Relaxed structures: InAs/In0.25Al0.75As0.4375Sb0.5625 on InP(001)

Each layer is strained to the substrate's lattice, and an alloy is one quasirandom cell.

Bulk In0.25Al0.75As0.4375Sb0.5625, strained in its (001) plane (12 Al, 7 As, 4 In and 9 Sb atoms), relaxed in r2SCAN+rVV10:
32
Lattice="8.3226 0 0 0 8.3226 0 0 0 12.3648" pbc="T T T"
Al 4.278 4.187 0.649
Al 8.191 4.195 0.828
Al 4.193 8.288 0.752
Al 0.002 8.283 0.932
Sb 2.122 4.213 2.215
As 6.181 4.241 2.218
As 6.216 8.234 2.196
As 2.132 8.251 2.178
Al 6.231 6.253 3.63
In 6.19 2.061 3.728
Al 2.079 6.37 3.74
In 2.157 1.955 3.85
Sb 8.268 6.293 5.324
Sb 4.203 6.369 5.256
As 4.219 1.938 5.427
Sb 8.29 2.058 5.539
In 4.18 4.111 6.826
Al 4.286 0.049 6.958
Al 8.291 4.234 6.988
Al 8.169 8.275 7.102
Sb 2.122 8.245 8.464
As 6.167 0 8.564
Sb 6.254 4.157 8.642
Sb 2.055 4.255 8.555
Al 6.141 1.948 10.101
Al 6.128 6.368 10.079
In 2.164 2.062 10.205
Al 2.217 6.276 10.191
As 4.211 6.278 11.633
Sb 8.301 6.287 11.6
As 4.293 2.041 11.733
Sb 8.199 2.033 11.732

A superlattice of the two layers (18 Al, 35 As, 30 In and 13 Sb atoms), relaxed in r2SCAN:
96
Lattice="8.3226 0 0 0 8.3226 0 0 0 37.4707" pbc="T T T"
In 4.158 4.126 0.746
In 4.183 0.033 0.781
In 0.01 4.228 0.808
In 8.301 8.266 0.833
As 2.101 4.171 2.366
As 6.228 4.175 2.357
As 2.094 8.315 2.363
As 6.227 8.313 2.405
In 2.075 2.08 3.943
In 6.249 2.096 3.95
In 2.104 6.244 3.96
In 6.222 6.229 3.972
As 0.003 2.084 5.536
As 4.16 2.084 5.527
As 0.005 6.239 5.524
As 4.16 6.239 5.565
In 4.163 0.01 7.123
In 0.002 4.165 7.116
In 4.16 4.151 7.128
In 0.001 8.318 7.111
As 2.078 -0.001 8.699
As 2.078 4.159 8.702
As 6.246 4.16 8.703
As 6.247 8.322 8.701
In 2.079 2.08 10.28
In 6.246 2.078 10.284
In 2.08 6.239 10.282
In 6.244 6.241 10.286
As 0.004 2.081 11.864
As 4.16 2.079 11.859
As 0.004 6.236 11.87
As 4.159 6.236 11.867
In 0.013 0.001 13.442
In 4.148 0 13.44
In 4.164 4.154 13.449
In 0 4.153 13.454
As 2.081 0.005 15.043
As 6.241 0.003 14.998
As 2.084 4.147 15.035
As 6.241 4.147 15.036
In 2.085 2.081 16.638
In 6.238 2.054 16.607
In 2.078 6.231 16.605
In 6.248 6.256 16.577
As 4.175 2.06 18.237
As 8.308 2.064 18.219
As 4.176 6.248 18.18
As 8.311 6.24 18.193
Al 4.238 4.177 19.524
Al 8.24 4.158 19.532
Al 4.164 8.29 19.577
Al 8.322 8.306 19.558
As 2.069 8.252 20.931
As 6.255 8.254 20.914
Sb 2.081 4.212 21.045
As 6.237 4.219 20.956
Al 6.267 6.256 22.347
In 6.223 2.056 22.487
Al 2.045 6.39 22.517
In 2.128 1.933 22.631
Sb 4.218 6.374 23.971
Sb 8.252 6.299 24.107
As 4.226 1.931 24.166
Sb 8.283 2.057 24.339
In 4.183 4.115 25.563
Al 4.291 0.042 25.7
Al 8.289 4.243 25.767
Al 8.162 8.272 25.883
Sb 2.128 8.243 27.22
As 6.158 0.001 27.326
Sb 2.064 4.26 27.317
Sb 6.246 4.161 27.407
Al 6.128 6.375 28.842
Al 6.142 1.946 28.862
In 2.159 2.061 28.969
Al 2.215 6.282 28.956
As 4.214 6.289 30.388
Sb 8.297 6.304 30.375
As 4.296 2.039 30.489
Sb 8.192 2.022 30.508
Al 4.29 4.194 31.751
Al 8.174 4.199 31.948
Al 4.195 8.292 31.881
Al 8.318 8.285 32.105
Sb 2.129 4.221 33.282
As 6.167 4.253 33.349
As 2.156 8.265 33.328
As 6.187 8.236 33.369
Al 6.201 6.244 34.802
Al 2.115 6.342 34.84
In 6.143 2.084 34.887
In 2.204 2.007 34.963
Sb 8.311 6.262 36.378
Sb 4.169 6.259 36.451
As 4.196 2.065 36.628
Sb 8.313 2.074 36.585
